Relaxed structures from a DFT study of Na on Hf's site in HfZrO4 (P-1)

They can include metastable forms and reference structures, such as a clean host or a free molecule. Learned potentials proposed many of the starting structures, and made any amorphous part.

A periodic cell (Hf11NaO48Zr12, charge -3), relaxed in r2SCAN:
72
Lattice="-6.0065 5.1987 -5.2178 -6.0416 -5.2094 -5.2139 -3.3502 0.0228 10.493" pbc="T T T"
O -8.52 -0.903 -6.974
Zr -10.239 0.258 -6.769
Hf -7.331 -2.411 -6.271
Hf -7.327 2.839 -6.276
O -9.044 1.759 -5.992
O -10.936 -1.265 -5.314
O -6.419 -4.009 -5.206
O -6.256 1.317 -5.076
O -11.36 1.306 -5.043
O -8.127 -1.767 -4.364
O -8.066 3.483 -4.383
Hf -9.838 -2.822 -4.128
Hf -9.786 2.394 -4.089
Zr -6.888 -0.264 -3.677
Zr -12.048 -0.21 -3.675
O -8.618 0.879 -3.394
O -10.471 -1.362 -2.709
O -5.305 3.84 -2.714
O -5.413 -1.26 -2.576
O -10.923 1.346 -2.461
O -5.832 1.384 -2.477
O -5.955 -3.94 -2.354
O -12.776 -0.894 -1.77
O -7.715 -0.917 -1.766
O -2.491 -0.853 -1.767
O -7.636 4.308 -1.776
Zr -9.372 0.226 -1.48
Zr -4.258 0.198 -1.51
Zr -14.501 0.284 -1.444
Hf -6.451 -2.39 -1.078
Hf -6.45 2.837 -1.072
O -8.217 -3.443 -0.788
O -8.159 1.731 -0.773
O -3.087 1.778 -0.813
O -10.047 -1.283 -0.096
O -4.876 -1.277 -0.044
O -5.384 1.268 0.133
O -10.474 1.285 0.168
O -7.224 -1.737 0.836
O -7.18 3.449 0.843
O -12.336 -1.772 0.857
Hf -8.959 -2.804 1.11
Hf -8.927 2.407 1.123
Zr -0.833 -0.142 1.515
Zr -11.208 -0.2 1.592
Zr -6.033 -0.224 1.554
O -7.799 -4.355 1.764
O -7.759 0.886 1.821
O -2.649 0.862 1.794
O -12.876 0.772 1.892
O -4.452 -1.352 2.54
O -9.556 -1.333 2.52
O -9.55 3.857 2.554
O -10.058 -3.793 2.737
O -4.944 1.362 2.748
O -10.061 1.382 2.796
O -6.763 -0.85 3.455
Zr -3.332 0.224 3.729
Zr -8.508 0.233 3.764
Hf -5.626 -2.374 4.222
Hf -5.572 2.826 4.163
O -7.247 -3.497 4.297
O -7.288 1.745 4.46
O -3.88 -1.256 5.133
O -9.257 -1.154 5.113
O -9.072 3.94 5.173
O -4.489 1.283 5.351
O -6.181 -1.671 6.026
Na -8.061 -2.734 6.358
Hf -8.037 2.406 6.373
Zr -5.129 -0.225 6.768
O -6.878 0.885 7.072

A periodic cell (Hf11NaO48Zr12, charge -1), relaxed in r2SCAN:
72
Lattice="-6.0065 5.1987 -5.2178 -6.0416 -5.2094 -5.2139 -3.3502 0.0228 10.493" pbc="T T T"
O -8.615 -0.736 -7.166
Zr -10.356 0.178 -6.577
Hf -7.392 -2.381 -6.315
Hf -7.369 2.812 -6.272
O -9.113 1.757 -6.044
O -10.967 -1.268 -5.261
O -6.452 -3.974 -5.213
O -6.27 1.303 -5.087
O -11.388 1.289 -4.983
O -8.197 -1.679 -4.46
O -8.089 3.485 -4.38
Hf -9.841 -2.819 -4.109
Na -4.732 -2.66 -4.076
Hf -9.795 2.409 -4.074
Zr -6.904 -0.258 -3.695
Zr -12.077 -0.207 -3.583
O -8.626 0.89 -3.393
O -10.491 -1.361 -2.685
O -5.251 3.884 -2.703
O -5.43 -1.226 -2.563
O -5.843 1.41 -2.479
O -5.778 -3.932 -2.369
O -10.914 1.382 -2.413
O -7.747 -0.981 -1.811
O -7.596 4.32 -1.792
O -12.803 -0.939 -1.728
O -2.491 -0.831 -1.733
Zr -9.348 0.223 -1.492
Zr -4.265 0.204 -1.497
Zr -14.534 0.207 -1.344
Hf -6.431 -2.37 -1.062
Hf -6.471 2.817 -1.056
O -3.13 1.839 -0.84
O -8.131 -3.506 -0.708
O -8.137 1.718 -0.745
O -10.047 -1.277 -0.087
O -4.886 -1.281 -0.028
O -10.426 1.291 0.169
O -5.382 1.272 0.162
O -13.075 0.626 0.521
O -7.243 -1.687 0.813
O -12.304 -1.833 0.901
O -7.208 3.499 0.856
Hf -8.929 -2.821 1.148
Hf -8.905 2.411 1.167
Zr -11.137 -0.237 1.457
Zr -0.823 -0.15 1.509
Zr -6.034 -0.228 1.579
O -2.586 0.933 1.825
O -7.744 0.901 1.871
O -7.725 -4.231 1.985
O -9.607 -1.322 2.489
O -4.422 -1.323 2.56
O -9.53 3.874 2.6
O -10.057 -3.797 2.768
O -4.922 1.344 2.775
O -10.105 1.373 2.766
O -6.8 -0.97 3.474
Zr -3.286 0.25 3.736
Zr -8.522 0.229 3.772
Hf -5.577 2.785 4.182
Hf -5.462 -2.299 4.254
O -7.28 1.701 4.488
O -7.09 -3.621 4.589
O -3.853 -1.252 5.134
O -9.29 -1.173 5.084
O -9.123 3.895 5.204
O -4.442 1.281 5.373
O -6.102 -1.73 6.091
Hf -8.041 2.39 6.39
Zr -5.132 -0.2 6.815
O -6.897 0.852 7.077

A periodic cell (Hf11NaO48Zr12, charge +1), relaxed in r2SCAN:
72
Lattice="-6.0065 5.1987 -5.2178 -6.0416 -5.2094 -5.2139 -3.3502 0.0228 10.493" pbc="T T T"
O -8.576 -0.819 -7.137
Zr -10.324 0.23 -6.68
Hf -7.411 -2.335 -6.307
Hf -7.329 2.801 -6.301
O -9.045 1.722 -6.033
O -6.451 -4.047 -5.283
O -10.953 -1.244 -5.314
O -6.232 1.343 -5.089
O -11.344 1.304 -5.025
O -8.091 3.536 -4.476
O -8.153 -1.702 -4.446
Hf -9.832 -2.801 -4.134
Hf -9.755 2.406 -4.141
Na -5.345 -2.709 -4.022
Zr -6.893 -0.196 -3.696
Zr -12.055 -0.191 -3.633
O -8.581 0.936 -3.38
O -10.496 -1.34 -2.716
O -5.284 3.898 -2.724
O -5.439 -1.208 -2.558
O -10.889 1.365 -2.484
O -5.786 1.421 -2.486
O -5.898 -3.95 -2.34
O -2.541 -0.963 -1.938
O -7.735 -0.974 -1.808
O -7.681 4.267 -1.816
O -12.761 -0.832 -1.702
Zr -9.307 0.209 -1.501
Zr -4.267 0.187 -1.522
Zr -14.564 0.186 -1.419
Hf -6.449 2.841 -1.077
Hf -6.422 -2.362 -1.049
O -3.095 1.783 -0.856
O -8.101 -3.532 -0.686
O -8.147 1.751 -0.74
O -9.974 -1.29 -0.091
O -4.851 -1.256 -0.04
O -10.421 1.262 0.125
O -5.383 1.297 0.149
O -7.191 -1.673 0.833
O -7.257 3.57 0.826
O -12.29 -1.742 0.867
Hf -8.868 -2.783 1.113
Hf -8.884 2.386 1.148
Zr -11.003 -0.269 1.516
Zr -0.864 -0.177 1.508
Zr -5.989 -0.184 1.569
O -12.726 1.012 1.614
O -7.715 0.897 1.858
O -2.603 0.944 1.85
O -7.682 -4.159 2.047
O -9.521 -1.349 2.53
O -4.382 -1.346 2.546
O -9.5 3.915 2.587
O -10.1 -3.816 2.702
O -10.025 1.385 2.761
O -4.91 1.365 2.764
O -6.698 -0.907 3.572
Zr -3.3 0.274 3.725
Zr -8.452 0.252 3.797
Hf -5.411 -2.4 4.051
Hf -5.552 2.841 4.165
O -7.257 1.777 4.457
O -7.135 -3.446 4.591
O -9.292 -1.124 5.087
O -9.064 3.915 5.19
O -4.22 -1.275 5.274
O -4.414 1.325 5.346
O -6.735 -3.034 5.987
Hf -8.01 2.436 6.366
Zr -5.054 -0.029 6.857
O -6.894 0.782 6.959

A periodic cell (Hf11NaO48Zr12, charge -2, atomic moments summing to 0.9 μB), relaxed in r2SCAN:
72
Lattice="-6.0065 5.1987 -5.2178 -6.0416 -5.2094 -5.2139 -3.3502 0.0228 10.493" pbc="T T T"
O -8.529 -0.913 -6.978
Zr -10.252 0.247 -6.761
Hf -7.324 -2.413 -6.274
Hf -7.323 2.834 -6.28
O -9.04 1.749 -5.995
O -10.936 -1.271 -5.313
O -6.414 -4.006 -5.206
O -6.258 1.32 -5.078
O -11.359 1.303 -5.044
O -8.136 -1.758 -4.372
O -8.076 3.491 -4.392
Hf -9.842 -2.819 -4.124
Hf -9.793 2.398 -4.088
Zr -6.891 -0.257 -3.678
Zr -12.039 -0.209 -3.671
O -8.617 0.887 -3.396
O -10.471 -1.363 -2.704
O -5.304 3.842 -2.713
O -5.416 -1.259 -2.575
O -10.923 1.347 -2.465
O -5.83 1.383 -2.481
O -5.954 -3.945 -2.353
O -12.779 -0.896 -1.761
O -7.722 -0.933 -1.767
O -2.501 -0.865 -1.774
O -7.64 4.302 -1.776
Zr -9.375 0.224 -1.481
Zr -4.264 0.194 -1.512
Zr -14.511 0.271 -1.446
Hf -6.447 -2.396 -1.075
Hf -6.447 2.832 -1.075
O -8.209 -3.454 -0.777
O -8.154 1.727 -0.771
O -3.073 1.767 -0.811
O -10.047 -1.283 -0.09
O -4.878 -1.281 -0.046
O -5.381 1.27 0.13
O -10.477 1.287 0.165
O -7.227 -1.731 0.837
O -7.188 3.46 0.842
O -12.344 -1.76 0.857
Hf -8.961 -2.797 1.114
Hf -8.929 2.407 1.125
Zr -0.831 -0.145 1.516
Zr -11.191 -0.202 1.592
Zr -6.027 -0.22 1.553
O -7.786 -4.34 1.776
O -7.753 0.892 1.822
O -2.639 0.875 1.797
O -12.872 0.788 1.885
O -4.451 -1.351 2.541
O -9.556 -1.333 2.527
O -9.549 3.857 2.555
O -10.059 -3.798 2.736
O -4.943 1.36 2.747
O -10.063 1.381 2.792
O -6.767 -0.861 3.461
Zr -3.337 0.223 3.727
Zr -8.512 0.235 3.764
Hf -5.607 -2.375 4.209
Hf -5.567 2.822 4.16
O -7.243 -3.496 4.29
O -7.282 1.74 4.465
O -3.887 -1.26 5.133
O -9.261 -1.151 5.116
O -9.075 3.936 5.173
O -4.487 1.288 5.353
O -6.197 -1.662 6.016
Na -8.064 -2.723 6.359
Hf -8.044 2.409 6.375
Zr -5.118 -0.216 6.772
O -6.871 0.892 7.067

A periodic cell (Hf11NaO48Zr12, atomic moments summing to 0.9 μB), relaxed in r2SCAN:
72
Lattice="-6.0065 5.1987 -5.2178 -6.0416 -5.2094 -5.2139 -3.3502 0.0228 10.493" pbc="T T T"
O -8.598 -0.766 -7.169
Zr -10.347 0.166 -6.586
Hf -7.394 -2.381 -6.309
Hf -7.386 2.793 -6.277
O -9.101 1.734 -6.046
O -6.388 -3.975 -5.259
O -10.966 -1.274 -5.269
O -6.253 1.313 -5.081
O -11.371 1.285 -4.982
O -8.199 -1.67 -4.475
O -8.093 3.497 -4.409
Hf -9.839 -2.82 -4.112
Na -4.808 -2.629 -4.071
Hf -9.791 2.411 -4.077
Zr -6.911 -0.248 -3.695
Zr -12.071 -0.198 -3.583
O -8.624 0.907 -3.378
O -10.514 -1.35 -2.686
O -5.247 3.892 -2.718
O -5.441 -1.205 -2.559
O -5.837 1.419 -2.482
O -5.759 -3.932 -2.383
O -10.926 1.365 -2.388
O -7.767 -1.019 -1.838
O -2.503 -0.852 -1.778
O -7.609 4.294 -1.829
O -12.852 -0.936 -1.742
Zr -14.668 0.163 -1.471
Zr -9.331 0.215 -1.491
Zr -4.265 0.21 -1.498
Hf -6.425 -2.371 -1.067
Hf -6.463 2.822 -1.068
O -3.11 1.816 -0.826
O -8.091 -3.563 -0.677
O -8.115 1.7 -0.73
O -13.005 1.305 -0.438
O -10.017 -1.298 -0.083
O -4.878 -1.285 -0.035
O -10.4 1.275 0.188
O -5.377 1.271 0.159
O -7.252 -1.662 0.778
O -13.01 0.67 0.78
O -7.23 3.543 0.837
O -12.317 -1.739 0.86
Hf -8.914 -2.836 1.123
Hf -8.877 2.394 1.159
Zr -11.009 -0.26 1.521
Zr -0.815 -0.154 1.504
Zr -6.025 -0.238 1.572
O -2.553 0.955 1.831
O -7.718 0.907 1.893
O -7.683 -4.153 2.07
O -9.557 -1.351 2.511
O -4.415 -1.329 2.552
O -9.565 3.868 2.557
O -10.101 -3.814 2.717
O -4.909 1.346 2.765
O -10.077 1.353 2.782
O -6.802 -1.025 3.461
Zr -3.283 0.251 3.72
Zr -8.481 0.226 3.795
Hf -5.428 -2.314 4.237
Hf -5.573 2.804 4.168
O -7.251 1.698 4.503
O -3.882 -1.266 5.118
O -9.289 -1.166 5.091
O -9.124 3.907 5.178
O -4.444 1.28 5.349
O -6.171 -1.746 6.025
Hf -8.047 2.41 6.386
Zr -5.187 -0.214 6.764
O -6.893 0.884 7.07

A periodic cell (Hf23NaO96Zr24, charge -3), relaxed in r2SCAN:
144
Lattice="4.2063 -10.4216 -5.2528 -4.2767 -10.3946 5.2606 -6.9153 -0.0147 -10.4522" pbc="T T T"
Zr -3.547 -10.581 -14.185
O -2.625 -9.165 -12.847
O -4.359 -11.331 -12.259
O -4.397 -6.152 -12.258
Zr -0.918 -10.172 -12.046
Hf -3.159 -12.801 -11.556
Hf -3.126 -7.617 -11.567
O -4.875 -13.887 -11.246
O -4.884 -8.681 -11.247
O -6.724 -11.676 -10.553
O -1.585 -11.702 -10.583
O -6.719 -6.494 -10.553
O -6.641 -1.313 -10.551
O -2.03 -9.128 -10.315
O -3.904 -12.146 -9.649
O -3.893 -6.953 -9.646
Na -5.665 -18.376 -9.362
Hf -5.615 -8.03 -9.354
Hf -0.469 -8.036 -9.375
Hf -5.593 -2.831 -9.358
Hf -5.625 -13.228 -9.345
Zr -2.731 -15.865 -8.957
Zr -7.839 -15.875 -8.905
Zr -7.853 -10.629 -8.91
Zr -2.698 -10.634 -8.95
Zr -2.689 -5.451 -8.939
Zr -7.835 -5.438 -8.911
O 0.696 -9.558 -8.679
O -4.42 -9.531 -8.654
O -4.423 -4.357 -8.656
O -4.463 -14.732 -8.64
O -1.118 -11.76 -7.97
O -1.096 -6.576 -7.951
O -6.245 -11.756 -7.947
O -6.251 -6.565 -7.947
O -6.229 -1.391 -7.94
O -6.368 -16.869 -7.804
O -6.776 -14.227 -7.706
O -1.603 -14.232 -7.713
O -6.719 -9.069 -7.727
O -1.603 -9.058 -7.716
O -6.733 -3.863 -7.708
O -3.437 -16.473 -6.999
O -8.568 -11.312 -7.008
O -3.421 -11.284 -7.019
O 1.706 -11.284 -7.035
O -8.561 -6.059 -7.009
O -3.394 -6.089 -7.016
Zr -5.207 -15.425 -6.744
Zr -5.167 -10.186 -6.734
Zr -0.021 -10.187 -6.749
Zr -5.145 -4.997 -6.731
Hf -2.287 -17.998 -6.322
Hf -7.4 -12.796 -6.292
Hf -2.272 -12.801 -6.309
Hf -7.437 -7.595 -6.255
Hf -2.238 -7.602 -6.304
O -9.067 -8.703 -6.185
O 1.121 -8.643 -6.063
O -3.995 -19.067 -6.016
O -9.116 -13.892 -5.999
O -3.983 -13.864 -6.02
O -3.945 -8.683 -6.023
O -3.936 -3.481 -6.02
O -5.825 -16.905 -5.276
O -0.714 -16.892 -5.349
O -5.822 -11.701 -5.337
O -0.694 -11.687 -5.342
O -5.688 -6.477 -5.343
O -0.68 -6.482 -5.339
O -6.302 -14.356 -5.094
O -1.164 -14.332 -5.101
O -6.269 -9.138 -5.102
O -1.166 -9.14 -5.102
O -6.269 -3.921 -5.099
O -1.126 -3.936 -5.106
O -3.02 -17.357 -4.406
O -8.122 -12.206 -4.377
O -3.014 -12.15 -4.401
O 2.128 -12.134 -4.437
O -2.979 -6.962 -4.396
O 2.105 -6.958 -4.422
O -7.982 -6.893 -4.442
O -2.965 -1.762 -4.395
Hf -4.745 -13.223 -4.132
Hf 0.422 -13.213 -4.144
Hf -4.729 -8.012 -4.135
Hf 0.413 -8.027 -4.142
Hf -4.704 -2.809 -4.131
Zr -1.831 -15.841 -3.694
Zr -6.999 -10.616 -3.664
Zr -1.822 -10.632 -3.697
Zr -1.806 -5.427 -3.698
O -3.566 -14.733 -3.419
O 1.559 -14.734 -3.45
O -8.677 -9.671 -3.37
O -3.553 -9.539 -3.424
O 1.559 -9.549 -3.447
O -3.536 -4.334 -3.423
O -0.25 -16.968 -2.747
O -5.347 -11.774 -2.697
O -0.245 -11.771 -2.726
O -5.338 -6.553 -2.703
O -0.242 -6.569 -2.726
O -0.767 -19.442 -2.542
O -5.87 -14.261 -2.47
O -0.744 -14.253 -2.48
O -0.734 -9.055 -2.486
O -5.853 -9.039 -2.479
O -0.715 -3.848 -2.488
O -2.569 -16.487 -1.791
O -2.539 -11.272 -1.771
O -2.524 -6.061 -1.77
O -7.644 -11.297 -1.713
Zr -4.275 -15.391 -1.496
Zr 0.825 -15.386 -1.495
Zr -4.283 -10.184 -1.508
Zr 0.875 -10.184 -1.519
Zr -4.257 -4.963 -1.495
Zr 0.876 -4.987 -1.519
Hf -6.493 -12.797 -1.05
Hf -1.366 -12.791 -1.063
Hf -1.362 -7.592 -1.075
Hf -1.321 -2.365 -1.064
Hf -1.36 -18.012 -1.046
O -3.092 -13.863 -0.787
O -3.094 -8.647 -0.815
O -3.053 -3.443 -0.796
O 0.051 -16.771 -0.159
O -4.927 -11.68 -0.081
O -0.46 -19.614 0.011
O -0.285 -14.275 0.149
O -5.407 -9.127 0.121
O -0.284 -9.115 0.126
O -0.254 -3.924 0.128
O -2.123 -12.15 0.827
O -2.115 -6.947 0.827
Hf -3.837 -13.22 1.127
Hf -3.839 -8.02 1.103
Zr -6.048 -10.621 1.554
O -2.68 -14.729 1.826
O -2.697 -9.57 1.752
O -4.487 -11.764 2.533
Zr -3.384 -10.125 3.763

A periodic cell (Hf23NaO96Zr24, charge -1), relaxed in r2SCAN:
144
Lattice="4.2063 -10.4216 -5.2528 -4.2767 -10.3946 5.2606 -6.9153 -0.0147 -10.4522" pbc="T T T"
Zr -3.556 -10.6 -14.203
O -2.461 -9.17 -12.882
O -4.328 -11.326 -12.267
O -4.418 -6.17 -12.28
Zr -1.031 -10.251 -11.881
Hf -3.197 -12.836 -11.555
Hf -3.126 -7.601 -11.58
O -4.88 -13.919 -11.25
O -4.849 -8.707 -11.251
O -6.726 -11.688 -10.56
O -1.622 -11.709 -10.559
O -6.723 -6.513 -10.561
O -6.687 -1.373 -10.56
O -2.054 -9.153 -10.295
O -3.894 -6.947 -9.669
O -3.921 -12.164 -9.648
Hf -5.649 -13.232 -9.35
Hf -5.614 -8.024 -9.377
Hf -0.481 -8.03 -9.38
Hf -5.605 -2.852 -9.367
Na -5.688 -18.302 -9.321
Zr -2.687 -5.449 -8.951
Zr -7.865 -15.872 -8.924
Zr -2.739 -15.849 -8.942
Zr -2.728 -10.653 -8.913
Zr -7.859 -10.624 -8.904
Zr -7.851 -5.456 -8.924
O -4.477 -14.748 -8.654
O 0.684 -9.552 -8.697
O -4.429 -9.529 -8.655
O -4.429 -4.365 -8.672
O -1.129 -11.778 -7.969
O -6.259 -11.743 -7.951
O -1.102 -6.577 -7.968
O -6.232 -6.536 -7.951
O -6.186 -1.359 -7.953
O -6.389 -16.854 -7.808
O -1.606 -14.25 -7.714
O -6.785 -14.225 -7.724
O -1.607 -9.063 -7.717
O -6.719 -9.031 -7.719
O -6.743 -3.853 -7.718
O 1.68 -11.322 -7.074
O -3.441 -16.467 -6.999
O -8.597 -11.365 -7.034
O -3.429 -11.288 -7.011
O -8.598 -6.176 -7.012
O -3.382 -6.063 -7.02
Zr -5.212 -15.426 -6.755
Zr -5.154 -10.17 -6.759
Zr -0.032 -10.196 -6.756
Zr -5.118 -4.964 -6.755
Hf -2.309 -18.015 -6.343
Hf -7.419 -12.829 -6.311
Hf -2.266 -12.816 -6.306
Hf -2.229 -7.595 -6.314
Hf -7.28 -7.519 -6.257
O -4.054 -19.082 -6.105
O 1.123 -8.671 -6.06
O -3.966 -3.407 -6.071
O -9.124 -13.912 -5.997
O -3.993 -13.859 -6.034
O -3.939 -8.666 -6.039
O -8.888 -8.861 -5.899
O -0.73 -16.906 -5.358
O -5.675 -6.468 -5.372
O -5.834 -16.917 -5.292
O -5.838 -11.687 -5.348
O -0.698 -11.694 -5.342
O -0.675 -6.468 -5.348
O -6.302 -14.361 -5.111
O -1.178 -14.341 -5.103
O -6.224 -9.127 -5.125
O -1.169 -9.137 -5.105
O -6.259 -3.919 -5.102
O -1.166 -3.896 -5.14
O -8.85 -9.812 -4.762
O -3.026 -1.681 -4.497
O -3.039 -17.382 -4.435
O -8.107 -12.245 -4.365
O -3.025 -12.15 -4.411
O 2.11 -12.134 -4.441
O 2.094 -6.955 -4.445
O -7.922 -6.945 -4.414
O -2.976 -6.948 -4.412
Hf -4.733 -13.246 -4.148
Hf 0.407 -13.229 -4.138
Hf -4.699 -8.001 -4.131
Hf 0.411 -8.031 -4.146
Hf -4.701 -2.818 -4.124
Zr -6.933 -10.649 -3.822
Zr -1.847 -15.86 -3.708
Zr -1.82 -10.639 -3.704
Zr -1.8 -5.415 -3.719
O -3.579 -14.747 -3.434
O 1.565 -14.742 -3.429
O -3.551 -9.523 -3.421
O 1.594 -9.529 -3.433
O -3.531 -4.314 -3.439
O -0.267 -16.981 -2.754
O -5.399 -11.75 -2.756
O -0.246 -11.774 -2.726
O -5.34 -6.562 -2.711
O -0.249 -6.569 -2.738
O -0.767 -19.47 -2.539
O -0.752 -14.264 -2.489
O -5.879 -14.234 -2.487
O -5.904 -9.057 -2.527
O -0.725 -9.066 -2.49
O -0.73 -3.844 -2.509
O -7.745 -11.162 -1.925
O -2.588 -16.499 -1.81
O -2.569 -11.292 -1.805
O -2.54 -6.083 -1.799
Zr -4.289 -15.379 -1.503
Zr 0.803 -15.406 -1.501
Zr -4.289 -10.177 -1.527
Zr 0.876 -10.188 -1.52
Zr -4.266 -4.988 -1.497
Zr 0.859 -4.996 -1.534
Hf -1.382 -18.021 -1.062
Hf -1.374 -12.786 -1.075
Hf -6.54 -12.735 -1.116
Hf -1.369 -7.596 -1.086
Hf -1.359 -2.396 -1.076
O -3.095 -13.868 -0.789
O -3.074 -8.7 -0.774
O -3.066 -3.473 -0.784
O 0.046 -16.792 -0.167
O -4.964 -11.668 -0.122
O -0.443 -19.626 -0.002
O -0.301 -14.282 0.134
O -5.415 -9.122 0.105
O -0.271 -9.122 0.122
O -0.267 -3.954 0.117
O -2.165 -12.086 0.792
O -2.139 -6.925 0.792
Hf -3.853 -13.213 1.1
Hf -3.842 -8.025 1.112
Zr -6.062 -10.606 1.543
O -2.69 -14.707 1.819
O -2.618 -9.445 1.925
O -4.479 -11.745 2.526
Zr -3.403 -10.223 3.81

A periodic cell (Hf23NaO96Zr24, charge +1), relaxed in r2SCAN:
144
Lattice="4.2063 -10.4216 -5.2528 -4.2767 -10.3946 5.2606 -6.9153 -0.0147 -10.4522" pbc="T T T"
Zr -3.604 -10.641 -14.181
O -2.588 -9.19 -12.825
O -4.362 -11.343 -12.257
O -4.436 -6.15 -12.259
Zr -0.997 -10.192 -11.951
Hf -3.184 -12.806 -11.546
Hf -3.152 -7.594 -11.546
O -4.881 -13.892 -11.245
O -4.872 -8.701 -11.244
O -1.594 -11.664 -10.581
O -6.673 -1.36 -10.552
O -6.726 -11.696 -10.54
O -6.718 -6.504 -10.535
O -2.038 -9.129 -10.298
O -3.9 -6.937 -9.654
O -3.89 -12.181 -9.619
Hf -5.64 -13.222 -9.357
Hf -5.591 -8.042 -9.399
Hf -0.485 -8.019 -9.37
Hf -5.591 -2.822 -9.358
Na -6.293 -18.345 -9.241
Zr -7.9 -15.828 -8.908
Zr -7.87 -10.635 -8.899
Zr -2.694 -10.639 -8.926
Zr -7.841 -5.426 -8.902
Zr -2.697 -5.435 -8.928
Zr -2.635 -15.674 -8.825
O -4.487 -14.852 -8.736
O -4.417 -9.546 -8.654
O 0.683 -9.534 -8.672
O -4.43 -4.331 -8.621
O -1.123 -11.799 -7.956
O -6.208 -1.356 -7.951
O -6.277 -11.736 -7.944
O -6.209 -6.567 -7.929
O -1.136 -6.572 -7.943
O -6.429 -16.84 -7.783
O -6.703 -9.059 -7.754
O -1.644 -14.281 -7.709
O -6.747 -14.214 -7.717
O -1.616 -9.067 -7.705
O -6.738 -3.857 -7.687
O -3.519 -16.609 -7.164
O 1.678 -11.321 -7.066
O -8.598 -11.286 -6.981
O -3.406 -11.284 -6.994
O -3.448 -6.082 -6.997
O -8.536 -6.15 -6.9
Zr -5.241 -15.452 -6.753
Zr -5.121 -10.214 -6.753
Zr -0.036 -10.192 -6.737
Zr -5.137 -4.948 -6.728
Hf -7.241 -7.629 -6.431
Hf -2.296 -18.029 -6.325
Hf -7.419 -12.798 -6.298
Hf -2.264 -12.803 -6.271
Hf -2.245 -7.593 -6.305
O -4.015 -19.107 -6.04
O -9.114 -13.893 -5.982
O -3.959 -13.926 -6.045
O 1.108 -8.664 -6.046
O -3.992 -8.628 -6.035
O -3.945 -3.436 -6.045
O -8.949 -8.697 -5.88
O -5.835 -16.903 -5.279
O -0.721 -16.905 -5.341
O -5.787 -11.733 -5.345
O -0.691 -11.693 -5.322
O -0.699 -6.47 -5.328
O -6.058 -6.484 -5.209
O -6.314 -14.357 -5.102
O -1.167 -14.342 -5.098
O -6.232 -9.175 -5.141
O -1.192 -9.129 -5.094
O -6.228 -3.878 -5.083
O -1.167 -3.903 -5.123
O -3.057 -17.332 -4.465
O -8.546 -8.275 -4.501
O -3.004 -1.683 -4.483
O -3.022 -12.157 -4.413
O 2.103 -12.154 -4.429
O -8.13 -12.141 -4.398
O 2.112 -6.976 -4.422
O -3.039 -6.91 -4.415
Hf -4.718 -13.278 -4.15
Hf 0.398 -13.238 -4.112
Hf -4.706 -8.027 -4.109
Hf 0.4 -8.028 -4.128
Hf -4.661 -2.776 -4.135
Zr -1.84 -15.851 -3.694
Zr -6.814 -10.705 -3.74
Zr -1.813 -10.637 -3.692
Zr -1.807 -5.414 -3.705
O -8.534 -9.409 -3.649
O 1.57 -14.755 -3.406
O -3.566 -14.747 -3.409
O -3.549 -9.524 -3.415
O 1.565 -9.543 -3.428
O -3.545 -4.301 -3.404
O -0.265 -16.977 -2.738
O -5.328 -11.787 -2.714
O -0.248 -11.779 -2.71
O -5.335 -6.55 -2.687
O -0.252 -6.559 -2.722
O -0.794 -19.461 -2.56
O -0.748 -14.268 -2.472
O -5.882 -14.249 -2.479
O -5.851 -9.056 -2.501
O -0.734 -9.059 -2.479
O -0.738 -3.826 -2.496
O -7.707 -11.23 -1.878
O -2.609 -16.514 -1.81
O -2.549 -11.286 -1.787
O -2.533 -6.09 -1.778
Zr -4.301 -15.38 -1.489
Zr 0.817 -15.395 -1.476
Zr -4.254 -10.177 -1.487
Zr 0.854 -10.196 -1.513
Zr -4.222 -5.001 -1.462
Zr 0.853 -4.983 -1.509
Hf -1.418 -18.003 -1.075
Hf -1.375 -12.795 -1.061
Hf -6.516 -12.75 -1.092
Hf -1.347 -7.597 -1.06
Hf -1.366 -2.394 -1.059
O -3.097 -13.874 -0.767
O -3.055 -3.482 -0.757
O -3.05 -8.699 -0.736
O 0.012 -16.767 -0.167
O -4.952 -11.66 -0.09
O -0.47 -19.684 -0.039
O -5.405 -9.111 0.114
O -0.282 -9.13 0.132
O -0.259 -3.94 0.145
O -0.3 -14.27 0.151
O -2.179 -12.076 0.818
O -2.121 -6.908 0.834
Hf -3.869 -13.207 1.106
Hf -3.836 -7.997 1.123
Zr -6.081 -10.581 1.542
O -2.7 -14.691 1.838
O -2.597 -9.386 1.998
O -4.48 -11.718 2.54
Zr -3.502 -10.239 3.74
